Relaxed structures: Zn3PSb

In Zn3PSb, every Zn atom was replaced by Cu, Cd or Hg. Each began in the structure of Zn3PSb, and the atoms and the lattice relaxed within its symmetry.

Cu3PSb (Pmm2), unstable to distortion according to a learned potential, relaxed in PBEsol (VASP):
{"group": "Pmm2", "cell": {"a": 3.087, "b": 3.884, "c": 6.859}, "sites": [["Cu", "1a", 0, 0, 0.8753], ["Cu", "1d", 0.5, 0.5, 0.4373], ["Cu", "1d", 0.5, 0.5, 0.799], ["P", "1c", 0.5, 0, 0.6131], ["Sb", "1b", 0, 0.5, 0.1314]]}
